Relaxed point defects in CdP2 (P43212)

Each is one defect in a periodic cell, named by the atoms that it adds and removes. Nearby atoms may have rearranged, and its site needn't be the most stable one. Unless it was free, the lattice is the bulk crystal's, which may come from another functional.

One interstitial Fe atom (Cd32FeP64, charge +4, atomic moments summing to 2.5 μB), loosely relaxed in r2SCAN:
97
Lattice="10.6348 0 0 0 10.6348 0 0 0 19.8384" pbc="T T T"
Fe 3.175 3.172 0.002
Cd 8.645 6.145 0.944
Cd 3.38 0.535 0.958
Cd 8.658 0.773 0.979
Cd 3.464 6.202 0.983
P 6.9 4.271 1.319
P 1.56 4.357 1.297
P 1.531 9.489 1.312
P 6.878 9.562 1.311
P 2.637 2.791 2.393
P 7.923 2.751 2.475
P 5.292 5.179 2.513
P 10.521 5.208 2.507
P 2.594 8.04 2.527
P 7.912 8.075 2.499
P 5.266 10.457 2.525
P 10.565 10.457 2.48
P 9.575 3.642 3.642
P 4.244 3.66 3.633
P 4.235 8.948 3.693
P 9.548 8.965 3.674
Cd 0.714 1.754 3.989
Cd 6.052 1.81 4.013
Cd 6.055 7.131 4.047
Cd 0.712 7.137 4.059
Cd 3.533 4.599 5.907
Cd 8.868 4.596 5.91
Cd 3.531 9.923 5.928
Cd 8.85 9.926 5.919
P 1.694 1.101 6.262
P 7 1.087 6.275
P 1.69 6.403 6.289
P 7.021 6.396 6.286
P 0.175 0.085 7.424
P 5.485 0.08 7.443
P 2.565 2.738 7.444
P 7.885 2.733 7.438
P 0.168 5.392 7.443
P 5.486 5.391 7.429
P 2.566 8.051 7.457
P 7.877 8.052 7.453
P 1.057 3.756 8.624
P 6.374 3.753 8.612
P 1.057 9.083 8.62
P 6.363 9.071 8.623
Cd 4.531 1.973 8.966
Cd 9.85 1.964 8.961
Cd 4.527 7.269 8.967
Cd 9.854 7.286 8.964
Cd 1.972 4.531 10.873
Cd 7.27 4.526 10.873
Cd 1.965 9.85 10.878
Cd 7.285 9.854 10.876
P 3.756 1.057 11.215
P 9.084 1.056 11.219
P 3.753 6.374 11.227
P 9.072 6.364 11.216
P 0.086 0.176 12.415
P 5.393 0.169 12.397
P 2.738 2.565 12.394
P 8.052 2.565 12.381
P 0.08 5.486 12.396
P 5.392 5.487 12.41
P 2.733 7.885 12.401
P 8.053 7.877 12.387
P 1.101 1.695 13.578
P 6.404 1.691 13.55
P 1.088 7.001 13.565
P 6.398 7.021 13.554
Cd 4.6 3.534 13.932
Cd 9.924 3.532 13.912
Cd 4.598 8.869 13.929
Cd 9.928 8.852 13.92
Cd 7.136 0.711 15.78
Cd 1.811 6.052 15.826
Cd 7.132 6.054 15.794
Cd 1.755 0.714 15.85
P 8.95 4.234 16.15
P 3.66 4.243 16.207
P 8.966 9.547 16.167
P 3.643 9.575 16.197
P 8.039 2.593 17.312
P 5.18 5.291 17.327
P 10.461 5.266 17.314
P 8.074 7.911 17.34
P 5.208 10.52 17.332
P 2.793 2.636 17.448
P 2.752 7.923 17.364
P 10.458 10.565 17.359
P 9.491 1.531 18.525
P 4.359 1.559 18.543
P 4.272 6.899 18.521
P 9.562 6.878 18.527
Cd 0.536 3.38 18.882
Cd 6.202 3.462 18.857
Cd 6.144 8.644 18.896
Cd 0.774 8.658 18.858

One interstitial Fe atom (Cd32FeP64, charge -2), loosely relaxed in r2SCAN:
97
Lattice="10.6348 0 0 0 10.6348 0 0 0 19.8384" pbc="T T T"
Cd 3.43 6.347 0.787
Cd 3.259 0.714 0.883
Cd 8.732 0.784 0.9
Cd 8.746 6.073 0.919
P 6.903 9.565 1.245
P 1.539 4.068 1.251
P 6.965 4.286 1.321
P 1.486 9.52 1.289
Fe 3.528 4.263 2.119
P 7.999 2.746 2.409
P 10.608 5.119 2.443
P 7.918 8.05 2.424
P 5.257 10.501 2.381
P 2.393 2.483 2.459
P 2.595 8.099 2.466
P 10.538 10.454 2.51
P 5.442 5.161 2.708
P 9.533 8.922 3.648
P 4.223 9.054 3.62
P 9.545 3.675 3.657
Cd 6.214 1.68 3.937
P 4.563 3.566 3.876
Cd 0.745 7.064 3.941
Cd 6.028 7.248 4.004
Cd 0.604 1.802 4.076
Cd 3.505 4.613 5.88
Cd 8.776 4.663 5.859
Cd 8.861 9.889 5.905
Cd 3.502 9.974 5.881
P 1.668 6.425 6.248
P 1.644 1.107 6.289
P 7.036 1.071 6.265
P 6.962 6.475 6.272
P 5.494 0.082 7.404
P 7.893 2.753 7.421
P 0.147 5.4 7.398
P 5.474 5.418 7.434
P 2.574 8.065 7.432
P 0.157 0.059 7.456
P 2.546 2.748 7.462
P 7.883 8.063 7.489
P 1.035 3.781 8.617
P 6.386 3.779 8.598
P 1.073 9.069 8.631
P 6.37 9.102 8.633
Cd 4.539 1.973 8.922
Cd 9.833 1.972 8.937
Cd 4.534 7.293 8.946
Cd 9.861 7.269 8.953
Cd 1.999 4.496 10.86
Cd 7.314 4.485 10.861
Cd 2.021 9.819 10.867
Cd 7.322 9.807 10.88
P 3.827 1.026 11.191
P 9.118 1.018 11.189
P 3.81 6.33 11.194
P 9.123 6.325 11.203
P 0.112 0.118 12.374
P 5.446 0.128 12.399
P 2.782 2.527 12.355
P 8.094 2.524 12.361
P 0.116 5.434 12.397
P 5.428 5.422 12.398
P 2.78 7.837 12.354
P 8.086 7.822 12.377
P 1.133 1.635 13.522
P 1.149 6.944 13.549
P 6.478 1.625 13.569
P 6.467 6.907 13.581
Cd 4.656 3.453 13.931
Cd 9.961 3.468 13.92
Cd 4.685 8.764 13.872
Cd 9.97 8.782 13.904
Cd 1.81 0.676 15.769
Cd 1.857 5.971 15.803
Cd 7.181 0.803 15.903
Cd 7.124 5.924 15.886
P 3.675 9.549 16.043
P 8.982 9.526 16.118
P 8.974 4.139 16.153
P 3.71 4.195 16.168
P 2.773 7.935 17.233
P 2.729 2.541 17.279
P 10.496 5.218 17.262
P 8.108 7.881 17.316
P 10.495 10.54 17.282
P 5.158 10.566 17.251
P 5.187 5.151 17.442
P 8.015 2.655 17.488
P 4.302 6.956 18.37
P 4.17 1.468 18.467
P 9.591 1.539 18.47
P 9.62 6.843 18.471
Cd 0.786 3.344 18.806
Cd 0.823 8.659 18.81
Cd 6.153 8.719 18.796
Cd 4.888 3.626 19.754

One interstitial Fe atom (Cd32FeP64, charge -1, atomic moments summing to 1.1 μB), relaxed in r2SCAN:
97
Lattice="10.6348 0 0 0 10.6348 0 0 0 19.8384" pbc="T T T"
Cd 3.413 6.266 0.766
Cd 3.293 0.809 0.936
Cd 8.692 0.778 0.941
Cd 8.67 6.092 0.946
P 1.42 4.083 1.309
P 6.875 4.284 1.324
P 1.49 9.587 1.301
P 6.859 9.579 1.277
Fe 3.38 4.299 2.256
P 7.918 2.74 2.418
P 2.574 8.106 2.428
P 7.87 8.057 2.446
P 5.226 10.505 2.437
P 2.257 2.488 2.506
P 10.503 5.133 2.49
P 10.498 10.455 2.527
P 5.351 5.141 2.698
P 4.175 9.037 3.637
P 9.437 3.68 3.684
P 9.498 8.918 3.659
Cd 0.731 7.084 3.946
Cd 6.138 1.707 3.988
P 4.504 3.607 3.973
Cd 5.989 7.226 4.013
Cd 0.474 1.781 4.132
Cd 8.722 4.678 5.904
Cd 8.83 9.899 5.921
Cd 3.463 9.984 5.895
Cd 3.495 4.646 5.994
P 1.606 1.126 6.31
P 7.012 1.088 6.283
P 1.643 6.444 6.26
P 6.911 6.484 6.3
P 5.462 0.099 7.41
P 0.115 5.417 7.402
P 0.12 0.075 7.475
P 2.502 2.758 7.498
P 7.858 2.763 7.454
P 5.447 5.449 7.509
P 2.542 8.083 7.451
P 7.846 8.078 7.495
P 0.989 3.803 8.637
P 6.357 3.787 8.639
P 1.039 9.087 8.648
P 6.342 9.13 8.643
Cd 4.51 1.982 8.935
Cd 9.803 1.989 8.96
Cd 4.502 7.341 8.985
Cd 9.829 7.285 8.953
Cd 1.974 4.525 10.869
Cd 7.304 4.513 10.88
Cd 1.992 9.837 10.881
Cd 7.309 9.847 10.875
P 3.801 1.042 11.204
P 9.11 1.045 11.222
P 3.784 6.36 11.221
P 9.111 6.351 11.214
P 0.104 0.148 12.409
P 5.425 0.149 12.405
P 8.078 2.55 12.386
P 2.763 2.551 12.361
P 0.097 5.46 12.416
P 5.416 5.463 12.408
P 2.756 7.867 12.385
P 8.08 7.867 12.366
P 1.133 1.661 13.559
P 6.45 1.651 13.575
P 1.124 6.972 13.571
P 6.453 6.971 13.563
Cd 4.638 3.485 13.907
Cd 9.955 3.487 13.92
Cd 4.652 8.81 13.897
Cd 9.955 8.809 13.907
Cd 1.828 0.735 15.821
Cd 7.164 0.72 15.837
Cd 1.838 6.021 15.817
Cd 7.168 6.016 15.812
P 3.674 4.213 16.146
P 8.998 9.531 16.147
P 3.675 9.582 16.106
P 8.979 4.2 16.157
P 10.49 5.249 17.296
P 5.189 5.251 17.291
P 8.107 7.901 17.344
P 2.775 7.952 17.286
P 5.173 10.587 17.301
P 10.496 10.569 17.312
P 2.766 2.601 17.355
P 8.068 2.598 17.385
P 4.316 6.945 18.398
P 9.593 1.549 18.516
P 4.259 1.551 18.522
P 9.605 6.86 18.517
Cd 0.783 3.387 18.831
Cd 6.154 8.723 18.832
Cd 6.06 3.392 18.926
Cd 0.811 8.683 18.859

One interstitial Fe atom (Cd32FeP64, charge +1, atomic moments summing to 2.7 μB), loosely relaxed in r2SCAN:
97
Lattice="10.6348 0 0 0 10.6348 0 0 0 19.8384" pbc="T T T"
Cd 3.333 6.253 0.732
Cd 3.313 0.737 0.881
Cd 8.684 0.789 0.929
Cd 8.621 6.13 0.926
P 1.357 4.197 1.242
P 6.809 4.312 1.303
P 1.508 9.542 1.287
P 6.85 9.595 1.281
P 2.304 2.613 2.366
P 7.872 2.779 2.402
P 5.195 10.485 2.446
P 10.465 5.164 2.512
P 2.554 8.053 2.476
P 7.873 8.088 2.453
P 10.537 10.465 2.495
P 5.307 5.204 2.711
Fe 3.044 4.652 2.764
P 4.174 8.999 3.647
P 9.426 3.671 3.68
P 9.488 8.979 3.658
Cd 6.172 1.644 3.984
P 4.539 3.639 3.971
Cd 0.654 7.143 4.021
Cd 0.533 1.8 4.081
Cd 6.045 7.28 4.081
Cd 8.76 4.647 5.943
Cd 8.825 9.913 5.947
Cd 3.469 9.958 5.923
Cd 3.472 4.685 6.031
P 1.632 1.132 6.266
P 7.001 1.092 6.289
P 1.622 6.457 6.273
P 6.95 6.461 6.297
P 0.134 0.099 7.439
P 5.454 0.09 7.412
P 0.114 5.416 7.426
P 2.524 2.756 7.47
P 7.854 2.755 7.466
P 5.457 5.444 7.485
P 2.539 8.08 7.46
P 7.856 8.074 7.49
P 1.017 3.798 8.625
P 6.347 3.784 8.632
P 1.036 9.112 8.628
P 6.345 9.121 8.634
Cd 4.509 1.973 8.953
Cd 9.823 1.986 8.97
Cd 4.508 7.332 8.993
Cd 9.835 7.304 8.976
Cd 1.979 4.514 10.877
Cd 7.302 4.508 10.881
Cd 1.985 9.83 10.884
Cd 7.306 9.835 10.881
P 3.795 1.029 11.207
P 9.113 1.031 11.215
P 9.11 6.344 11.214
P 3.786 6.35 11.218
P 0.102 0.136 12.409
P 5.421 0.137 12.404
P 2.76 2.54 12.363
P 8.078 2.539 12.375
P 0.099 5.451 12.41
P 5.418 5.455 12.403
P 2.755 7.86 12.377
P 8.078 7.859 12.368
P 1.134 1.647 13.562
P 6.452 1.642 13.567
P 1.125 6.966 13.563
P 6.448 6.966 13.558
Cd 4.646 3.473 13.883
Cd 9.958 3.476 13.9
Cd 4.644 8.801 13.892
Cd 9.954 8.799 13.902
Cd 1.846 0.688 15.801
Cd 7.174 0.697 15.813
Cd 1.863 6.008 15.788
Cd 7.182 6.011 15.787
P 3.692 4.193 16.134
P 8.988 4.19 16.148
P 3.694 9.533 16.142
P 9.008 9.517 16.159
P 2.801 2.569 17.332
P 5.213 5.214 17.279
P 10.493 5.26 17.271
P 2.79 7.905 17.321
P 8.105 7.889 17.345
P 5.194 10.561 17.314
P 10.511 10.555 17.319
P 8.094 2.575 17.367
P 4.353 6.887 18.422
P 4.293 1.541 18.518
P 9.614 1.543 18.522
P 9.605 6.847 18.517
Cd 0.808 3.373 18.714
Cd 0.806 8.659 18.828
Cd 6.173 8.705 18.835
Cd 6.122 3.36 18.864

One interstitial Fe atom (Cd32FeP64, charge +3, atomic moments summing to 3.1 μB), loosely relaxed in r2SCAN:
97
Lattice="10.6348 0 0 0 10.6348 0 0 0 19.8384" pbc="T T T"
Cd 3.158 0.549 0.834
Cd 8.656 0.774 0.925
Cd 3.303 6.164 0.936
Cd 8.67 6.157 0.962
P 1.503 4.319 1.271
P 1.417 9.465 1.318
P 6.836 9.601 1.268
Fe 4.778 2.71 1.412
P 6.816 4.152 1.376
P 2.56 2.788 2.403
P 5.204 10.56 2.422
P 7.92 2.69 2.54
P 5.18 5.144 2.531
P 10.512 5.158 2.501
P 2.554 8.059 2.514
P 7.809 8.084 2.468
P 10.483 10.452 2.506
P 4.146 9.083 3.637
P 4.19 3.625 3.706
P 9.542 3.637 3.692
P 9.458 8.946 3.676
Cd 0.67 1.743 4.026
Cd 0.643 7.126 4.034
Cd 6.06 1.741 4.095
Cd 5.94 7.241 4.073
Cd 8.805 4.597 5.948
Cd 8.811 9.912 5.947
Cd 3.469 4.615 6.04
Cd 3.488 9.925 5.968
P 1.653 1.097 6.281
P 6.973 1.075 6.317
P 1.624 6.414 6.261
P 6.951 6.411 6.261
P 0.127 0.078 7.435
P 0.13 5.384 7.444
P 5.451 0.056 7.468
P 2.523 2.713 7.494
P 7.852 2.733 7.475
P 5.452 5.395 7.451
P 2.527 8.042 7.456
P 7.849 8.034 7.462
P 6.345 3.768 8.636
P 1.026 9.088 8.624
P 6.354 9.067 8.65
P 1.021 3.768 8.652
Cd 4.519 1.957 8.986
Cd 9.82 1.958 8.975
Cd 4.493 7.287 8.976
Cd 9.833 7.276 8.972
Cd 2.001 4.53 10.881
Cd 7.296 4.495 10.887
Cd 1.973 9.811 10.88
Cd 7.328 9.843 10.879
P 3.78 1.02 11.239
P 9.119 1.036 11.236
P 9.097 6.34 11.231
P 3.786 6.367 11.24
P 0.119 0.142 12.423
P 5.431 0.147 12.416
P 2.777 2.55 12.395
P 8.08 2.539 12.387
P 0.114 5.47 12.416
P 5.428 5.469 12.413
P 2.762 7.869 12.406
P 8.094 7.865 12.389
P 1.142 1.664 13.568
P 6.442 1.658 13.58
P 1.122 6.976 13.587
P 6.44 6.996 13.554
Cd 4.66 3.509 13.925
Cd 9.958 3.494 13.899
Cd 4.628 8.835 13.942
Cd 9.968 8.823 13.926
Cd 1.847 0.719 15.844
Cd 7.159 0.676 15.805
Cd 1.857 6.024 15.823
Cd 7.175 6.012 15.783
P 9.01 4.2 16.146
P 3.686 4.206 16.188
P 8.995 9.518 16.18
P 3.709 9.566 16.228
P 8.138 2.552 17.322
P 10.502 5.234 17.319
P 5.187 5.28 17.311
P 8.085 7.884 17.343
P 10.514 10.542 17.338
P 2.796 2.601 17.409
P 2.796 7.909 17.371
P 5.212 10.582 17.403
P 9.618 1.53 18.536
P 9.573 6.83 18.52
P 4.293 6.871 18.547
P 4.303 1.607 18.607
Cd 6.247 3.442 18.727
Cd 0.789 3.358 18.849
Cd 0.782 8.619 18.823
Cd 6.144 8.64 18.862
